Relaxed structures: P63/mmc Zr(0001) on P63/mmc Ru(0001)

9 cells of Zr(0001) on 13 of Ru(0001), with [2-1-10] along [7-5-20]; the film is strained by +0.2% and +0.2% in the plane and −0.1% along its normal. The learned potential PET-MAD placed the film on the substrate, for up to three pairs of terminations. DFT then relaxed up to 6 Å on each side of the interface, with the rest of the substrate held and the rest of the film rigid, and the same atoms of each slab alone.

The interface (Ru78Zr45), relaxed in r2SCAN+rVV10:
123
Lattice="-2.6992 9.3502 0 -6.7479 -7.0126 0 0 0 38.4" pbc="T T F"
Ru -6.747 -5.455 7.69
Ru -5.397 -3.118 7.69
Ru -6.747 -0.78 7.69
Ru -4.048 -0.78 7.69
Ru -1.349 -0.78 7.69
Ru -8.097 1.557 7.69
Ru -5.397 1.557 7.69
Ru -2.698 1.557 7.69
Ru -6.747 3.895 7.69
Ru -4.048 3.895 7.69
Ru -1.349 3.895 7.69
Ru -5.397 6.232 7.69
Ru -2.698 6.232 7.69
Ru -6.748 -3.896 9.742
Ru -4.049 -3.896 9.742
Ru -8.097 -1.558 9.742
Ru -5.398 -1.558 9.742
Ru -2.699 -1.558 9.742
Ru -6.748 0.78 9.742
Ru -4.049 0.78 9.742
Ru -1.349 0.78 9.742
Ru -8.097 3.117 9.742
Ru -5.398 3.117 9.742
Ru -2.699 3.117 9.742
Ru -4.049 5.455 9.742
Ru -2.699 7.792 9.742
Ru -6.749 -5.455 11.894
Ru -5.399 -3.118 11.894
Ru -6.749 -0.78 11.894
Ru -4.049 -0.78 11.894
Ru -1.35 -0.78 11.894
Ru -8.098 1.557 11.894
Ru -5.399 1.557 11.894
Ru -2.7 1.557 11.894
Ru -6.749 3.895 11.894
Ru -4.049 3.895 11.894
Ru -1.35 3.895 11.894
Ru -5.399 6.232 11.894
Ru -2.7 6.232 11.894
Ru -4.057 -3.898 14.039
Ru -5.41 -1.561 14.042
Ru -2.697 -1.55 14.022
Ru -6.747 0.784 14.046
Ru -4.051 0.8 14.038
Ru -1.353 0.803 14.043
Ru -8.101 3.122 14.05
Ru -5.395 3.126 14.046
Ru -4.028 5.456 14.042
Ru -2.681 7.794 14.039
Ru -6.752 -3.887 14.052
Ru -8.091 -1.554 14.051
Ru -2.694 3.128 14.051
Ru -5.396 -3.137 16.146
Ru -4.072 -0.773 16.091
Ru -1.327 -0.761 16.093
Ru -2.711 1.568 16.149
Ru -5.39 6.205 16.089
Ru -2.681 6.241 16.148
Ru -6.759 -5.46 16.165
Ru -6.734 -0.787 16.166
Ru -8.089 1.553 16.16
Ru -5.397 1.564 16.153
Ru -6.754 3.889 16.154
Ru -4.048 3.906 16.158
Ru -1.349 3.896 16.202
Ru -2.695 -1.557 18.066
Ru -6.737 -3.935 18.297
Ru -3.96 -3.909 18.272
Ru -5.344 -1.618 18.277
Ru -8.061 -1.535 18.292
Ru -4.094 0.709 18.272
Ru -6.744 0.781 18.297
Ru -1.423 0.765 18.284
Ru -8.09 3.116 18.298
Ru -5.395 3.106 18.299
Ru -2.734 3.134 18.298
Ru -4.016 5.524 18.28
Ru -2.732 7.863 18.269
Zr -2.697 -1.565 20.539
Zr -4.999 -3.864 20.61
Zr -5.907 -0.739 20.616
Zr -0.372 0.804 20.616
Zr -3.536 1.581 20.606
Zr -6.757 2.328 20.62
Zr -1.344 3.886 20.586
Zr -4.51 4.594 20.609
Zr -2.256 6.934 20.612
Zr -6.309 -2.62 23.147
Zr -4.053 -0.288 23.149
Zr -5.829 5.969 23.147
Zr -3.611 8.314 23.148
Zr -7.214 0.506 23.162
Zr -1.8 2.079 23.155
Zr -4.944 2.828 23.163
Zr -8.083 3.64 23.16
Zr -2.684 5.171 23.151
Zr -4.947 -3.909 25.717
Zr -2.698 -1.571 25.717
Zr -5.847 -0.792 25.717
Zr -0.448 0.766 25.717
Zr -3.597 1.546 25.717
Zr -6.746 2.325 25.717
Zr -1.348 3.883 25.717
Zr -4.497 4.662 25.717
Zr -2.248 7 25.717
Zr -6.3 -2.616 28.323
Zr -4.051 -0.279 28.323
Zr -7.2 0.501 28.323
Zr -1.801 2.059 28.323
Zr -4.95 2.838 28.323
Zr -8.099 3.617 28.323
Zr -2.701 5.176 28.323
Zr -5.85 5.955 28.323
Zr -3.601 8.292 28.323
Zr -4.961 -3.915 30.746
Zr -2.712 -1.578 30.746
Zr -5.861 -0.799 30.746
Zr -0.462 0.76 30.746
Zr -3.611 1.539 30.746
Zr -6.761 2.318 30.746
Zr -1.362 3.877 30.746
Zr -4.511 4.656 30.746
Zr -2.262 6.993 30.746

The strained slab of P63/mmc Zr(0001) alone (Zr45), relaxed in r2SCAN+rVV10:
45
Lattice="-2.6992 9.3502 0 -6.7479 -7.0126 0 0 0 24" pbc="T T F"
Zr -4.958 -3.938 6.971
Zr -2.709 -1.601 6.971
Zr -5.858 -0.821 6.971
Zr -0.46 0.737 6.971
Zr -3.609 1.516 6.971
Zr -6.758 2.295 6.971
Zr -1.36 3.854 6.971
Zr -4.509 4.633 6.971
Zr -2.259 6.97 6.971
Zr -6.305 -2.634 9.377
Zr -4.056 -0.296 9.377
Zr -7.205 0.483 9.377
Zr -1.806 2.041 9.377
Zr -4.955 2.821 9.377
Zr -8.104 3.6 9.377
Zr -2.706 5.158 9.377
Zr -5.855 5.937 9.377
Zr -3.606 8.275 9.377
Zr -4.948 -3.909 11.996
Zr -2.698 -1.571 11.996
Zr -5.847 -0.792 11.996
Zr -0.449 0.766 11.996
Zr -3.598 1.546 11.996
Zr -6.747 2.325 11.996
Zr -1.349 3.883 11.996
Zr -4.498 4.662 11.996
Zr -2.249 7 11.996
Zr -6.301 -2.616 14.602
Zr -4.051 -0.279 14.602
Zr -7.2 0.501 14.602
Zr -1.802 2.059 14.602
Zr -4.951 2.838 14.602
Zr -8.1 3.617 14.602
Zr -2.702 5.176 14.602
Zr -5.851 5.955 14.602
Zr -3.601 8.292 14.602
Zr -4.962 -3.915 17.025
Zr -2.712 -1.578 17.025
Zr -5.862 -0.799 17.025
Zr -0.463 0.76 17.025
Zr -3.612 1.539 17.025
Zr -6.761 2.318 17.025
Zr -1.363 3.877 17.025
Zr -4.512 4.656 17.025
Zr -2.263 6.993 17.025
